Relaxed surfaces of Li5Au6Al (P2/m)

Miller indices refer to the conventional cell with roughly a = 4.5 Å, b = 6.0 Å, c = 7.1 Å, beta = 107.2°. A slab's termination, or an adsorbate's site, needn't be the most stable one. Unless it was free, the lattice is the bulk crystal's, which may come from another functional.

A (001) slab (2 Al, 12 Au and 10 Li atoms), relaxed in r2SCAN:
24
Lattice="4.4743 0 0 0 6.0056 0 0 0 25.4107" pbc="T T F"
Li 0.332 0 6.889
Li 0.329 3.003 6.961
Au 2.569 1.449 7.292
Au 2.569 4.557 7.292
Au 0.365 1.491 9.347
Au 0.365 4.514 9.347
Li 2.611 0 9.426
Al 2.605 3.003 9.38
Li 0.567 0 11.596
Au 2.798 1.504 11.575
Li 0.569 3.003 11.59
Au 2.798 4.502 11.575
Li 3.31 0 13.815
Au 1.079 1.504 13.836
Li 3.308 3.003 13.82
Au 1.079 4.502 13.836
Li 1.266 0 15.984
Al 1.272 3.003 16.031
Au 3.513 1.491 16.064
Au 3.513 4.514 16.064
Au 1.308 1.449 18.119
Au 1.308 4.557 18.119
Li 3.549 3.003 18.45
Li 3.545 0 18.522

A (20-1) slab (5 Al, 30 Au and 25 Li atoms), relaxed in r2SCAN:
60
Lattice="6.0056 0 0 0 13.4056 0 0 0 23.423" pbc="T T F"
Li 0 0.099 6.896
Li 0 9.143 7.031
Li 0 4.577 7.098
Li 3.003 4.628 7.125
Li 3.003 9.092 7.056
Au 1.512 2.286 7.237
Au 4.494 2.286 7.237
Al 3.003 0.122 7.377
Au 1.427 6.861 7.391
Au 4.578 6.861 7.391
Au 1.515 11.382 7.486
Au 4.491 11.382 7.486
Li 0 2.451 9.315
Li 3.003 2.459 9.377
Au 1.502 9.128 9.38
Au 4.504 9.128 9.38
Au 1.466 0.195 9.538
Au 4.54 0.195 9.538
Au 1.497 4.67 9.472
Au 4.508 4.67 9.472
Li 0 6.906 9.547
Al 3.003 6.893 9.48
Li 0 11.347 9.616
Li 3.003 11.355 9.675
Au 1.483 2.571 11.554
Au 4.523 2.571 11.554
Li 0 0.365 11.711
Al 3.003 0.365 11.711
Li 3.003 4.812 11.742
Au 1.504 7.068 11.711
Au 4.501 7.068 11.711
Li 0 9.304 11.666
Li 3.003 9.323 11.681
Li 0 4.832 11.757
Au 1.483 11.565 11.869
Au 4.523 11.565 11.869
Li 3.003 2.781 13.748
Li 0 2.788 13.807
Au 1.466 0.535 13.885
Au 4.54 0.535 13.885
Li 0 7.229 13.876
Al 3.003 7.242 13.943
Au 1.502 5.007 14.043
Au 4.504 5.007 14.043
Au 1.497 9.465 13.951
Au 4.508 9.465 13.951
Li 3.003 11.676 14.046
Li 0 11.685 14.108
Au 1.515 2.754 15.937
Au 4.491 2.754 15.937
Al 3.003 0.608 16.046
Au 1.427 7.275 16.032
Au 4.578 7.275 16.032
Au 1.512 11.849 16.186
Au 4.494 11.849 16.186
Li 3.003 9.507 16.298
Li 0 9.559 16.325
Li 0 4.992 16.392
Li 3.003 5.044 16.367
Li 0 0.63 16.527

A (12-2) slab (6 Al, 36 Au and 30 Li atoms), relaxed in r2SCAN:
72
Lattice="9.1408 0 0 3.5401 9.2075 0 0 0 25.0386" pbc="T T F"
Li 3.401 2.077 6.877
Li 8.398 3.802 6.894
Li 4.292 5.554 6.915
Li 9.733 6.716 6.861
Li 7.079 0.912 6.986
Au 1.822 4.278 7.236
Au 0.709 1.454 7.345
Au 5.847 3.372 7.336
Au 6.944 6.149 7.329
Au 3.082 7.977 7.31
Al 5.588 8.401 7.291
Au 8.099 8.856 7.271
Li 2.457 6.041 9.139
Li 5.268 1.424 9.158
Au 8.979 5.345 9.246
Au 10.126 8.265 9.18
Au 7.798 2.428 9.293
Au 3.791 3.684 9.269
Au 2.675 0.767 9.436
Al 1.215 3.02 9.394
Li 6.343 4.719 9.441
Li 7.525 7.619 9.418
Li 9.131 0.1 9.499
Au 4.948 7 9.452
Li 7.185 0.653 11.329
Au 5.777 2.902 11.38
Li 4.365 5.204 11.372
Al 9.465 6.913 11.399
Au 2.887 7.49 11.395
Au 4.572 0.021 11.457
Li 3.198 2.355 11.453
Li 8.267 3.977 11.48
Au 10.883 4.632 11.458
Au 9.751 1.726 11.566
Au 6.889 6.288 11.555
Li 5.464 8.574 11.551
Au 7.661 2.213 13.484
Au 4.799 6.776 13.473
Li 12.626 9.135 13.488
Au 2.522 1.012 13.643
Al 5.085 1.589 13.64
Au 3.667 3.87 13.581
Li 6.283 4.524 13.559
Li 11.352 6.146 13.585
Au 9.978 8.48 13.582
Li 10.185 3.298 13.666
Au 8.773 5.599 13.659
Li 7.364 7.848 13.71
Li 5.419 8.402 15.54
Li 7.025 0.883 15.62
Au 9.602 1.502 15.587
Li 8.207 3.782 15.598
Al 4.194 5.482 15.644
Au 11.875 7.734 15.602
Au 6.752 6.074 15.746
Au 5.571 3.157 15.792
Au 10.759 4.818 15.77
Au 4.424 0.237 15.859
Li 2.952 2.461 15.9
Li 9.282 7.078 15.88
Al 8.962 0.101 17.748
Au 2.327 0.525 17.729
Au 7.606 2.353 17.709
Au 8.703 5.13 17.703
Au 4.7 7.047 17.694
Au 3.587 4.223 17.803
Au 9.991 8.853 17.768
Li 10.258 2.947 18.124
Li 6.152 4.699 18.144
Li 7.471 7.589 18.053
Li 4.817 1.785 18.178
Li 11.149 6.425 18.161
